Relaxed point defects in Lu3Ga5O12 (Ia-3d)

Each is one defect in a periodic cell, named by the atoms that it adds and removes. Nearby atoms may have rearranged, and its site needn't be the most stable one. Unless it was free, the lattice is the bulk crystal's, which may come from another functional.

Ga in place of one O atom (Ga21Lu12O47, charge +1), loosely relaxed in r2SCAN:
80
Lattice="6.0858 6.0858 -6.0858 6.0858 6.0858 6.0858 6.0858 -6.0858 -6.0858" pbc="T T T"
O 11.864 0.705 -10.352
Ga 10.606 -0.006 -9.234
Ga 9.173 3.003 -9.112
O 13.411 2.323 -8.749
O 9.416 1.169 -8.472
Ga 12.176 3.08 -7.614
O 8.412 3.369 -7.293
O 7.892 -0.338 -6.834
O 11.109 2.084 -6.501
O 6.811 -4.284 -6.439
O 12.911 4.26 -6.386
Ga 11.753 0.112 -6.275
Ga 9.049 -1.54 -6.078
Ga 6.136 -0.067 -6.072
Lu 15.209 4.549 -6.067
Ga 9.098 4.579 -6.097
Ga 6.099 6.085 -6.073
Lu 8.995 1.561 -6.039
O 6.746 1.838 -5.755
O 7.926 5.783 -5.367
O 14.003 6.404 -5.373
O 10.186 -0.294 -5.322
O 8.424 -2.758 -4.864
O 14.603 2.507 -4.935
O 9.697 3.435 -4.792
Lu 6.102 -3.066 -4.579
Lu 11.881 3.31 -4.617
Ga 6.09 3.062 -4.54
O 6.499 -0.756 -4.264
O 11.81 5.462 -4.252
O 15.503 4.821 -3.781
O 8.777 1.233 -3.706
O 9.456 7.303 -3.7
O 4.874 2.348 -3.362
O 13.38 8.42 -3.374
O 7.27 3.765 -3.317
Lu 10.614 -0.055 -2.983
Lu 4.603 -0.044 -3.015
Ga 7.609 -0.001 -3.03
Ga 3.049 2.997 -3.025
Ga 9.078 3.021 -2.996
Lu 7.626 6.088 -3.041
Ga 10.628 6.097 -2.989
Lu 13.674 6.086 -3.046
O 4.926 -2.338 -2.768
O 11.012 2.236 -2.808
O 13.357 3.684 -2.837
O 8.814 -1.208 -2.337
O 9.478 4.826 -2.331
O 2.856 1.194 -2.192
O 5.718 5.442 -1.886
O 6.421 0.706 -1.825
O 11.804 6.798 -1.778
Ga 12.2 2.97 -1.576
Lu 6.069 3.059 -1.511
Lu 12.221 9.17 -1.547
O 9.947 8.921 -1.261
O 8.439 2.696 -1.186
O 3.743 3.419 -1.204
O 4.308 -0.385 -0.653
O 10.334 0.298 -0.696
O 8.251 6.442 -0.658
O 11.512 4.197 -0.372
Ga 9.578 7.605 -0.12
Ga 6.112 0.051 -0.01
Lu 3.093 1.514 0.03
Ga 9.137 1.5 0.018
Lu 9.169 4.512 0.025
O 5.399 1.854 0.324
O 6.795 4.304 0.281
O 11.486 10.36 0.359
O 10.476 6.333 0.789
Ga 7.324 6.98 1.088
O 9.866 2.67 1.221
Ga 6.132 3.09 1.496
O 8.878 4.794 2.431
O 4.889 3.783 2.67
Ga 3.056 3.05 3.025
Ga 7.705 6.074 3.165
O 6.412 5.38 4.277

Ga in place of one O atom (Ga21Lu12O47, charge +3), loosely relaxed in r2SCAN:
80
Lattice="6.0858 6.0858 -6.0858 6.0858 6.0858 6.0858 6.0858 -6.0858 -6.0858" pbc="T T T"
O 11.835 0.717 -10.391
Ga 10.607 0.007 -9.249
Ga 9.141 -3.027 -9.1
Ga 9.171 3.011 -9.089
O 13.42 2.274 -8.759
O 9.513 1.19 -8.351
Ga 12.266 3 -7.542
O 8.413 3.356 -7.286
O 7.903 -0.323 -6.787
O 6.803 -4.274 -6.43
Ga 11.909 -0.26 -6.365
O 12.868 4.285 -6.362
Ga 9.078 -1.532 -6.083
Ga 6.11 -0.06 -6.073
O 11.821 1.751 -6.116
Ga 9.117 4.588 -6.127
Lu 15.208 4.589 -6.087
Lu 8.989 1.538 -6.019
O 6.771 1.815 -5.748
O 10.321 -0.3 -5.391
O 7.907 5.768 -5.423
O 14 6.424 -5.384
O 8.405 -2.718 -4.872
O 14.562 2.574 -4.917
O 9.785 3.402 -4.878
Ga 6.079 3.052 -4.574
Lu 6.083 -3.059 -4.55
Lu 11.93 3.488 -4.492
O 6.405 -0.75 -4.244
O 11.817 5.576 -4.235
O 15.487 4.859 -3.785
O 9.443 7.315 -3.765
O 8.798 1.197 -3.739
O 4.859 2.343 -3.386
O 7.323 3.715 -3.394
O 13.401 8.43 -3.372
Lu 7.62 6.046 -3.209
Ga 9.124 -3.038 -3.085
Ga 7.592 -0.017 -3.062
Lu 10.579 -0.052 -2.984
Lu 4.589 -0.021 -3.012
Ga 9.108 3.018 -3.019
Lu 13.689 6.139 -3.019
Ga 10.614 6.164 -2.972
O 11 2.284 -2.798
O 13.354 3.753 -2.775
O 4.913 -2.43 -2.616
O 8.79 -1.218 -2.345
O 2.759 1.222 -2.295
O 9.436 4.9 -2.321
O 5.774 5.342 -2.015
O 6.426 0.708 -1.847
O 11.825 6.814 -1.776
Lu 6.108 2.961 -1.577
Ga 12.185 2.993 -1.541
Lu 12.197 9.141 -1.535
O 9.888 8.876 -1.276
O 8.452 2.717 -1.202
O 3.758 3.418 -1.216
O 4.279 -0.325 -0.691
O 10.323 0.319 -0.715
O 7.963 6.441 -0.452
O 11.477 4.209 -0.349
Ga 9.45 7.602 -0.132
Ga 12.155 0.014 -0.016
Ga 6.106 0.075 -0.027
Lu 3.062 1.536 -0.007
Ga 9.134 1.523 0.019
Lu 9.172 4.513 0.028
O 5.392 1.86 0.288
O 6.745 4.269 0.281
O 11.466 10.353 0.325
O 10.405 6.35 0.717
O 9.841 2.699 1.247
Ga 7.258 7.209 1.167
Ga 6.092 3.03 1.512
O 8.852 4.838 2.408
O 4.874 3.767 2.676
Ga 7.664 6.025 3.178
O 6.368 5.384 4.245

Ga in place of one O atom (Ga21Lu12O47, charge +5), loosely relaxed in r2SCAN:
80
Lattice="6.0858 6.0858 -6.0858 6.0858 6.0858 6.0858 6.0858 -6.0858 -6.0858" pbc="T T T"
O 11.75 0.728 -10.474
Ga 10.616 0.073 -9.188
Ga 9.157 3.014 -9.154
Ga 15.115 3.004 -9.164
Ga 9.173 -2.856 -9.096
O 13.337 2.227 -8.811
O 9.453 1.259 -8.4
Ga 12.138 3.03 -7.662
O 8.571 3.572 -7.233
O 7.941 -0.265 -6.794
O 12.878 4.292 -6.495
O 6.802 -4.335 -6.418
O 11.459 1.883 -6.35
Ga 11.989 -0.019 -6.282
Lu 15.17 4.627 -6.151
Ga 9.093 -1.478 -6.066
Lu 9.085 1.549 -6.057
O 6.767 1.847 -5.805
Ga 9.403 4.565 -5.796
O 7.947 5.716 -5.637
O 10.359 -0.286 -5.355
O 13.967 6.449 -5.397
O 8.378 -2.698 -4.902
Lu 6.046 -3.013 -4.672
O 14.472 2.59 -4.704
Lu 12.178 3.329 -4.653
Ga 5.97 3.027 -4.643
O 9.913 3.342 -4.596
O 6.423 -0.695 -4.337
O 11.722 5.461 -4.33
O 15.521 4.949 -3.802
O 9.394 7.272 -3.834
O 8.869 1.242 -3.661
O 7.176 3.792 -3.487
O 4.787 2.341 -3.402
Lu 7.529 6.097 -3.364
O 12.077 1.557 -3.277
O 13.384 8.523 -3.317
Lu 10.622 -0.187 -3.052
Lu 4.63 0.017 -3.142
Ga 7.611 -0.003 -3.087
Lu 13.664 6.175 -3.064
Ga 8.835 3.078 -3.035
Ga 10.563 6.09 -3.017
O 4.859 -2.328 -2.796
O 13.389 3.892 -2.765
O 8.752 -1.255 -2.371
O 2.604 1.162 -2.293
O 9.246 4.987 -2.279
O 5.835 5.495 -1.95
O 6.398 0.729 -1.901
O 11.804 6.775 -1.866
Ga 2.063 -0.695 -1.745
Ga 12.37 2.871 -1.647
Lu 6.026 3.043 -1.558
Lu 12.029 9.061 -1.537
O 8.375 2.75 -1.247
O 3.745 3.443 -1.217
O 9.719 8.766 -1.228
O 4.21 -0.334 -0.783
O 10.26 0.404 -0.826
O 11.48 4.117 -0.535
Ga 12.003 0.005 -0.073
Ga 6.102 0.075 -0.075
Ga 12.177 6.012 -0.095
Lu 3.093 1.605 0.021
Ga 9.076 1.562 -0.019
Lu 9.023 4.563 -0.001
Ga 9.195 7.63 0.04
O 5.38 1.843 0.282
O 6.668 4.262 0.256
O 7.696 6.499 0.298
O 11.339 10.344 0.278
O 10.347 6.33 0.617
O 9.73 2.809 1.178
Ga 6.075 3.046 1.509
Ga 7.675 6.902 2.219
O 8.64 5.086 2.501
O 4.789 3.659 2.686
O 6.336 5.282 4.243

Ga in place of one O atom (Ga21Lu12O47, charge -1), loosely relaxed in r2SCAN:
80
Lattice="6.0858 6.0858 -6.0858 6.0858 6.0858 6.0858 6.0858 -6.0858 -6.0858" pbc="T T T"
O 11.783 0.735 -10.383
Ga 10.587 0.03 -9.184
Ga 9.154 3.008 -9.061
O 13.396 2.255 -8.696
O 9.416 1.193 -8.395
Ga 12.154 3.072 -7.569
O 8.374 3.347 -7.289
O 7.894 -0.261 -6.721
O 12.826 4.358 -6.455
O 6.714 -4.22 -6.43
O 11.139 2.099 -6.402
Ga 11.871 0.148 -6.209
Ga 9.062 4.604 -6.159
Ga 9.028 -1.511 -6.036
Ga 6.118 -0.036 -6.025
Lu 9.036 1.579 -6.013
Lu 15.117 4.483 -6.029
O 6.772 1.873 -5.681
O 7.861 5.806 -5.446
O 13.997 6.441 -5.412
O 10.241 -0.31 -5.318
O 9.587 3.439 -4.852
O 8.403 -2.754 -4.829
O 14.158 2.901 -4.711
Lu 6.083 -3.035 -4.559
Ga 6.023 3.092 -4.535
Lu 11.897 3.416 -4.462
O 11.83 5.627 -4.28
O 6.498 -0.717 -4.183
O 15.498 4.896 -3.763
O 9.462 7.221 -3.786
O 8.849 1.225 -3.609
O 4.807 2.452 -3.328
O 7.284 3.824 -3.329
O 13.366 8.433 -3.344
Lu 7.54 6.134 -3.234
Lu 10.657 -0.128 -3.018
Lu 4.569 0.055 -3.034
O 11.572 1.792 -2.974
Ga 9.029 3.029 -3.034
Ga 15.076 3.103 -2.973
Lu 13.639 6.122 -3.018
Ga 9.13 9.058 -3.026
Ga 7.627 -0.006 -2.949
Ga 10.566 5.956 -2.872
O 4.917 -2.359 -2.745
O 10.581 4.049 -2.65
O 13.334 3.938 -2.545
O 8.795 -1.271 -2.31
O 2.768 1.263 -2.21
O 5.743 5.476 -1.874
O 6.418 0.805 -1.828
O 11.818 6.78 -1.763
Ga 12 3.049 -1.599
O 9.024 5.793 -1.639
Lu 6.046 3.14 -1.492
Lu 12.166 9.108 -1.498
O 8.495 2.807 -1.196
O 3.72 3.47 -1.177
O 9.847 8.788 -1.19
O 4.25 -0.318 -0.69
O 10.301 0.317 -0.75
Ga 9.272 7.252 -0.38
O 11.458 4.216 -0.187
Ga 12.122 0.049 -0.071
Ga 6.074 0.099 -0.012
Ga 9.126 1.521 -0.022
Lu 3.043 1.552 -0.007
O 5.357 1.911 0.28
O 6.821 4.259 0.324
Lu 9.131 4.539 0.265
O 11.446 10.381 0.335
O 10.504 6.407 0.786
Ga 7.506 7.117 1.029
O 9.803 2.646 1.262
Ga 6.11 3.052 1.52
O 8.898 4.81 2.526
O 4.856 3.687 2.715
Ga 7.622 6.142 3.087
O 6.427 5.325 4.252

Ga in place of one O atom (Ga21Lu12O47, charge -3), loosely relaxed in r2SCAN:
80
Lattice="6.0858 6.0858 -6.0858 6.0858 6.0858 6.0858 6.0858 -6.0858 -6.0858" pbc="T T T"
O 11.781 0.733 -10.368
Ga 10.601 0.062 -9.121
Ga 9.162 3.027 -9.035
O 13.348 2.256 -8.714
O 9.409 1.226 -8.367
Ga 12.195 3.02 -7.464
O 8.285 3.357 -7.301
O 7.83 -0.302 -6.758
O 6.672 -4.189 -6.489
O 10.875 2.435 -6.383
O 12.94 4.318 -6.325
Ga 9.01 4.579 -6.169
Ga 8.976 -1.537 -6.065
Lu 15.235 4.551 -6.058
Ga 6.046 -0.005 -6.02
Lu 8.969 1.567 -6.01
O 6.646 1.866 -5.677
O 7.857 5.852 -5.495
O 10.207 -0.355 -5.369
O 14.03 6.479 -5.342
Ga 13.2 1.37 -5.06
O 8.373 -2.778 -4.844
O 9.391 3.459 -4.788
Lu 6.063 -3.045 -4.548
Ga 5.736 3.025 -4.533
Lu 11.634 3.492 -4.509
O 6.462 -0.744 -4.202
O 11.804 5.709 -4.239
O 9.417 7.224 -3.827
O 8.739 1.169 -3.702
O 15.473 4.961 -3.665
O 7.216 3.782 -3.347
O 13.368 8.407 -3.341
Lu 7.53 6.051 -3.229
Lu 10.628 -0.12 -3.08
O 5.009 2.203 -3.054
Ga 7.617 -0.08 -2.977
Lu 4.589 -0.03 -2.96
Ga 9.061 2.948 -2.999
Ga 15.177 3.028 -3.013
Lu 13.625 6.104 -3.024
Ga 9.099 9.014 -3.022
O 11.039 1.961 -2.846
O 13.322 3.789 -2.777
Ga 10.478 6.072 -2.781
O 4.949 -2.362 -2.706
O 10.475 4.23 -2.628
O 8.827 -1.294 -2.349
O 2.755 1.199 -2.261
O 5.741 5.389 -1.867
O 11.818 6.812 -1.753
O 6.52 0.65 -1.729
Ga 11.959 3.106 -1.65
Lu 6.182 3.042 -1.51
O 8.92 5.963 -1.537
Lu 12.122 9.121 -1.508
O 9.832 8.762 -1.264
O 8.494 2.792 -1.183
O 3.665 3.437 -1.196
O 4.257 -0.381 -0.657
O 10.286 0.31 -0.731
O 11.47 4.233 -0.217
Ga 12.148 0.078 -0.131
Ga 6.12 0.05 0.039
Lu 3.05 1.535 -0.042
Ga 9.153 1.541 0.016
Ga 5.913 5.881 -0.029
Ga 9.142 7.498 -0.027
Lu 9.11 4.631 0.237
O 5.331 1.855 0.251
O 11.555 10.441 0.272
O 6.807 4.143 0.351
O 10.415 6.346 0.841
O 9.637 8.935 1.247
O 9.816 2.699 1.269
Ga 6.071 2.934 1.534
O 8.868 4.813 2.517
O 4.841 3.659 2.671
Ga 7.588 6.177 2.891
O 6.392 5.402 4.151

Ga in place of one O atom (Ga21Lu12O47, charge +2, atomic moments summing to 0.8 μB), loosely relaxed in r2SCAN:
80
Lattice="6.0858 6.0858 -6.0858 6.0858 6.0858 6.0858 6.0858 -6.0858 -6.0858" pbc="T T T"
O 11.853 0.703 -10.35
Ga 10.616 -0.014 -9.213
Ga 9.162 3.035 -9.102
O 13.402 2.333 -8.747
O 9.509 1.198 -8.374
Ga 12.224 3.066 -7.548
O 8.433 3.361 -7.286
O 7.882 -0.309 -6.821
O 6.795 -4.273 -6.419
O 12.9 4.33 -6.371
O 11.656 1.923 -6.163
Ga 8.982 -1.568 -6.103
Ga 6.118 -0.04 -6.067
Ga 9.103 4.593 -6.107
Lu 15.205 4.592 -6.08
Lu 9.053 1.546 -6.027
O 6.798 1.832 -5.745
O 7.916 5.777 -5.376
O 14.003 6.449 -5.374
O 10.173 -0.359 -5.338
O 14.511 2.549 -4.956
O 8.387 -2.759 -4.865
O 9.772 3.421 -4.853
Ga 6.1 3.063 -4.566
Lu 6.084 -3.066 -4.539
Lu 11.952 3.457 -4.501
O 6.442 -0.754 -4.255
O 11.829 5.565 -4.226
O 15.489 4.849 -3.787
O 8.802 1.219 -3.732
O 9.436 7.32 -3.719
O 4.855 2.349 -3.404
O 7.312 3.73 -3.36
O 13.407 8.41 -3.348
Ga 9.13 -3.028 -3.067
Ga 7.605 -0.005 -3.066
Lu 7.613 6.079 -3.073
Lu 4.571 -0.035 -3.016
Lu 10.598 -0.05 -2.979
Ga 3.039 3.031 -3.033
Ga 9.113 3.025 -3.029
Lu 13.697 6.136 -3.016
Ga 10.619 6.154 -2.971
O 11.018 2.266 -2.803
O 13.363 3.753 -2.763
O 4.899 -2.373 -2.657
O 8.807 -1.203 -2.349
O 2.782 1.223 -2.274
O 9.473 4.86 -2.343
O 6.421 0.702 -1.854
O 5.738 5.316 -1.94
O 11.802 6.836 -1.764
Lu 6.11 2.936 -1.581
Ga 12.185 2.986 -1.543
Lu 12.221 9.175 -1.53
O 9.924 8.929 -1.257
O 8.484 2.697 -1.221
O 3.738 3.41 -1.213
O 4.282 -0.345 -0.682
O 10.339 0.312 -0.7
O 8.133 6.48 -0.639
O 11.49 4.215 -0.353
Ga 5.709 5.653 -0.14
Ga 9.512 7.63 -0.113
Ga 0.01 0.009 0
Ga 6.107 0.066 -0.024
Lu 3.06 1.513 0.006
Ga 9.151 1.525 0.019
Lu 9.188 4.526 0
O 6.806 4.121 0.25
O 5.36 1.827 0.299
O 11.495 10.365 0.335
O 10.438 6.361 0.758
Ga 7.15 7.105 0.939
O 9.851 2.705 1.242
Ga 6.104 2.972 1.522
O 8.825 4.854 2.385
O 4.896 3.76 2.667
Ga 7.634 6.131 3.075
O 6.406 5.411 4.232

Ga in place of one O atom (Ga21Lu12O47, charge +4, atomic moments summing to 0.6 μB), loosely relaxed in r2SCAN:
80
Lattice="6.0858 6.0858 -6.0858 6.0858 6.0858 6.0858 6.0858 -6.0858 -6.0858" pbc="T T T"
O 11.757 0.715 -10.406
Ga 9.122 -2.93 -9.083
Ga 10.602 0.039 -9.128
O 13.349 2.267 -8.791
O 9.419 1.254 -8.398
Ga 12.144 3.063 -7.65
O 8.519 3.639 -7.301
O 7.886 -0.275 -6.831
O 6.702 -4.266 -6.459
O 11.387 1.899 -6.438
O 12.861 4.264 -6.414
Ga 9.029 -1.5 -6.101
Ga 6.104 0.005 -6.104
Ga 12.001 0.045 -6.131
Lu 9.104 1.533 -6.065
Lu 15.166 4.622 -6.118
O 6.801 1.889 -5.78
Ga 9.33 4.589 -5.841
O 7.91 5.765 -5.604
O 10.248 -0.309 -5.404
O 13.963 6.443 -5.366
O 8.351 -2.712 -4.9
O 14.522 2.543 -4.762
O 9.872 3.342 -4.68
Lu 6.061 -3.009 -4.622
Ga 5.995 3.053 -4.587
Lu 12.141 3.188 -4.618
O 6.477 -0.642 -4.276
O 11.751 5.435 -4.286
O 12.194 0.954 -4.13
O 9.382 7.283 -3.809
O 15.477 4.916 -3.734
O 8.919 1.27 -3.62
O 7.214 3.801 -3.431
O 4.816 2.365 -3.34
Lu 7.519 6.106 -3.253
O 13.376 8.509 -3.308
Ga 9.038 -3.047 -3.089
Lu 10.65 -0.186 -3.074
Lu 4.681 0.035 -3.082
Ga 15.247 9.082 -3.085
Ga 7.652 0.048 -3.029
Ga 8.927 3.1 -2.998
Ga 10.58 6.11 -3.03
Lu 13.63 6.136 -3.044
O 4.857 -2.302 -2.784
O 13.322 3.744 -2.751
O 2.592 1.104 -2.388
O 8.742 -1.253 -2.349
O 9.309 4.965 -2.294
Ga 1.996 -0.667 -1.873
O 5.8 5.493 -1.861
O 6.427 0.742 -1.837
O 11.768 6.815 -1.827
Ga 12.057 3.018 -1.587
Lu 6.031 3.103 -1.504
Lu 12.055 9.096 -1.518
O 9.785 8.85 -1.266
O 8.364 2.775 -1.203
O 3.693 3.394 -1.211
O 10.24 0.373 -0.79
O 4.228 -0.304 -0.743
O 11.448 4.278 -0.344
O 7.873 6.468 -0.062
Ga 9.293 7.653 -0.073
Ga 11.999 0.04 -0.03
Ga 6.09 0.07 -0.017
Lu 3.054 1.594 0.031
Ga 9.06 1.552 -0.011
Lu 9.12 4.568 -0.017
O 5.368 1.86 0.314
O 6.683 4.318 0.332
O 11.344 10.355 0.337
O 10.387 6.431 0.722
O 9.761 2.766 1.188
Ga 6.082 3.064 1.524
Ga 7.886 6.773 1.956
O 8.681 5.031 2.413
O 4.795 3.688 2.683
O 6.29 5.308 4.286

Ga in place of one O atom (Ga21Lu12O47, charge -2, atomic moments summing to 0.7 μB), loosely relaxed in r2SCAN:
80
Lattice="6.0858 6.0858 -6.0858 6.0858 6.0858 6.0858 6.0858 -6.0858 -6.0858" pbc="T T T"
O 11.776 0.749 -10.358
Ga 9.115 -3.036 -9.085
Ga 10.591 0.074 -9.121
Ga 9.133 3.042 -9.056
O 13.342 2.276 -8.712
O 9.414 1.245 -8.356
Ga 12.169 3.049 -7.494
O 8.314 3.363 -7.299
O 7.816 -0.297 -6.766
O 6.663 -4.185 -6.482
O 11.059 2.223 -6.32
O 12.936 4.271 -6.294
Ga 8.988 4.607 -6.159
Ga 8.942 -1.543 -6.069
Lu 15.24 4.573 -6.055
Ga 6.03 0.01 -6.022
Lu 9.003 1.561 -6.035
O 6.655 1.871 -5.682
O 7.852 5.867 -5.471
O 10.177 -0.374 -5.361
O 14.018 6.476 -5.349
Ga 13.216 1.201 -5.072
O 8.357 -2.777 -4.839
O 9.466 3.44 -4.847
Lu 6.056 -3.042 -4.552
Ga 5.772 3.041 -4.532
Lu 11.671 3.483 -4.485
O 6.437 -0.73 -4.208
O 11.795 5.689 -4.236
O 9.42 7.235 -3.813
O 8.749 1.182 -3.709
O 15.463 4.975 -3.659
O 7.258 3.797 -3.361
O 13.364 8.41 -3.336
Lu 7.527 6.086 -3.21
Lu 10.619 -0.126 -3.068
O 5.017 2.227 -3.074
Ga 7.61 -0.063 -2.997
Lu 4.579 -0.016 -2.964
Ga 9.043 2.965 -3.042
Lu 13.62 6.112 -3.019
Ga 9.097 9.036 -3.026
O 11.117 1.943 -2.899
O 13.316 3.763 -2.808
Ga 10.471 6.07 -2.779
O 4.912 -2.351 -2.69
O 10.447 4.22 -2.634
O 8.807 -1.28 -2.35
O 2.773 1.213 -2.235
O 5.73 5.37 -1.885
O 11.805 6.816 -1.753
O 6.508 0.638 -1.732
Ga 11.959 3.095 -1.648
Lu 6.214 3.013 -1.514
O 8.915 5.995 -1.509
Lu 12.125 9.129 -1.502
O 9.839 8.796 -1.269
O 8.511 2.781 -1.207
O 3.664 3.441 -1.186
O 4.261 -0.388 -0.654
O 10.29 0.324 -0.736
O 11.461 4.239 -0.228
Ga 12.136 0.088 -0.102
Ga 5.835 5.826 -0.059
Ga 9.154 7.543 -0.051
Ga 6.113 0.042 0.043
Lu 3.069 1.546 -0.022
Ga 9.142 1.541 0.012
Lu 9.133 4.607 0.214
O 5.338 1.853 0.255
O 6.825 4.131 0.338
O 11.542 10.448 0.295
O 10.378 6.364 0.832
O 9.571 8.945 1.25
O 9.808 2.699 1.268
Ga 6.073 2.943 1.533
O 8.838 4.841 2.489
O 4.845 3.676 2.668
Ga 7.582 6.196 2.991
O 6.389 5.39 4.191

Ga in place of one Lu atom (Ga21Lu11O48, charge -2), relaxed in r2SCAN:
80
Lattice="6.0858 6.0858 -6.0858 6.0858 6.0858 6.0858 6.0858 -6.0858 -6.0858" pbc="T T T"
Ga 12.163 0.006 -12.159
O 11.656 0.795 -10.45
Ga 9.124 -3.045 -9.115
Ga 10.702 -0.008 -9.122
Ga 9.127 3.03 -9.127
O 13.396 2.504 -8.809
O 9.458 1.206 -8.433
Ga 12.173 3.062 -7.596
O 8.428 3.337 -7.3
O 7.931 -0.327 -6.788
O 6.789 -4.246 -6.434
O 11.472 1.835 -6.407
O 12.873 4.256 -6.379
Ga 9.149 -1.529 -6.1
Ga 6.09 -0.013 -6.083
Lu 9.138 1.508 -6.087
Ga 9.129 4.554 -6.105
Lu 15.223 4.563 -6.071
Ga 12.174 6.085 -6.074
O 6.789 1.815 -5.775
O 7.905 5.768 -5.555
O 10.331 -0.329 -5.354
O 14.016 6.399 -5.368
O 8.425 -2.696 -4.882
O 14.512 2.733 -4.858
O 9.828 3.365 -4.877
Ga 6.085 3.01 -4.56
Lu 12.161 3.045 -4.551
Lu 6.1 -3.077 -4.546
O 6.417 -0.68 -4.242
O 12.475 0.702 -4.236
O 11.842 5.392 -4.248
O 9.648 7.41 -3.839
O 8.825 1.195 -3.744
O 15.542 4.866 -3.723
O 4.853 2.328 -3.368
O 13.37 8.412 -3.356
O 7.308 3.561 -3.346
Lu 4.564 -0.007 -3.036
Ga 7.623 -0.008 -3.034
Lu 10.65 -0.007 -3.035
Ga 9.136 3.04 -3.022
Ga 7.607 6.082 -3.032
Ga 10.598 6.079 -3.035
Lu 13.693 6.08 -3.036
Ga 9.138 9.116 -3.049
O 4.857 -2.343 -2.703
O 10.97 2.312 -2.714
O 13.369 3.746 -2.716
O 2.712 1.201 -2.363
O 8.825 -1.211 -2.326
O 9.646 4.748 -2.233
O 6.417 0.666 -1.828
O 11.844 6.765 -1.823
O 5.571 5.278 -1.707
Lu 6.096 3.063 -1.525
Ga 12.15 3.058 -1.514
Lu 12.164 9.115 -1.519
O 8.425 2.683 -1.188
O 3.695 3.312 -1.201
O 9.83 8.792 -1.194
O 4.274 -0.34 -0.701
O 10.33 0.316 -0.717
O 7.906 6.389 -0.515
O 11.52 4.244 -0.268
Lu 3.027 1.502 0.034
Ga 9.149 1.515 0.03
Lu 9.117 4.569 -0.017
Ga 6.078 6.065 0.004
Ga 9.131 7.604 0.033
O 5.432 1.828 0.282
O 11.469 10.322 0.338
O 6.789 4.232 0.361
O 10.361 6.412 0.716
O 9.784 2.758 1.217
Ga 6.065 3.013 1.528
O 8.799 4.87 2.376
O 4.885 3.76 2.728
Ga 7.592 6.077 3.052
O 6.389 5.368 4.253

Ga in place of one Lu atom (Ga21Lu11O48, charge -1, atomic moments summing to 0.9 μB), loosely relaxed in r2SCAN:
80
Lattice="6.0858 6.0858 -6.0858 6.0858 6.0858 6.0858 6.0858 -6.0858 -6.0858" pbc="T T T"
O 11.837 0.724 -10.352
Ga 10.696 -0.007 -9.122
Ga 9.134 3.03 -9.124
O 13.389 2.404 -8.79
O 9.465 1.198 -8.43
Ga 12.174 3.044 -7.593
O 8.433 3.345 -7.298
O 7.919 -0.332 -6.783
O 6.785 -4.254 -6.417
O 11.467 1.831 -6.399
O 12.868 4.254 -6.388
Ga 9.136 -1.53 -6.087
Ga 6.082 -0.01 -6.083
Lu 9.133 1.511 -6.084
Ga 9.128 4.551 -6.088
Lu 15.22 4.559 -6.073
Ga 6.094 6.075 -6.063
Ga 12.167 6.081 -6.074
O 6.783 1.817 -5.768
O 7.912 5.751 -5.46
O 10.344 -0.332 -5.382
O 14.004 6.402 -5.374
O 8.429 -2.712 -4.873
O 14.517 2.726 -4.859
O 9.832 3.358 -4.874
Ga 6.087 3.026 -4.562
Lu 12.166 3.042 -4.554
Lu 6.101 -3.069 -4.544
O 6.415 -0.697 -4.248
O 12.485 0.698 -4.24
O 11.835 5.388 -4.241
O 9.465 7.309 -3.767
O 8.815 1.199 -3.74
O 15.55 4.873 -3.727
O 4.866 2.331 -3.365
O 7.302 3.662 -3.364
O 13.381 8.418 -3.36
Lu 4.565 -0.008 -3.035
Ga 7.614 -0.008 -3.035
Lu 10.65 -0.007 -3.035
Ga 3.046 3.041 -3.033
Ga 9.12 3.052 -3.038
Ga 7.605 6.085 -3.027
Ga 10.604 6.078 -3.034
Lu 13.693 6.079 -3.035
Ga 9.121 9.104 -3.032
O 4.869 -2.346 -2.706
O 10.956 2.341 -2.711
O 13.381 3.74 -2.712
O 8.815 -1.215 -2.331
O 2.715 1.206 -2.346
O 9.465 4.847 -2.301
O 6.415 0.683 -1.823
O 5.753 5.35 -1.805
O 11.836 6.769 -1.83
Ga 12.163 3.046 -1.513
Lu 6.1 3.055 -1.528
Lu 12.167 9.116 -1.515
O 8.429 2.698 -1.197
O 3.735 3.35 -1.206
O 9.833 8.799 -1.197
O 4.263 -0.338 -0.699
O 10.344 0.318 -0.689
O 7.912 6.408 -0.616
O 11.48 4.249 -0.305
Lu 3.026 1.499 0.026
Ga 9.136 1.515 0.017
Lu 9.115 4.572 -0.01
Ga 6.094 6.082 -0.007
Ga 9.129 7.606 0.018
O 5.393 1.824 0.319
O 6.786 4.241 0.345
O 11.467 10.326 0.33
O 10.349 6.409 0.713
O 9.822 2.722 1.22
Ga 6.078 3.026 1.528
O 8.801 4.865 2.361
O 4.87 3.731 2.725
Ga 7.602 6.077 3.052
O 6.398 5.373 4.256
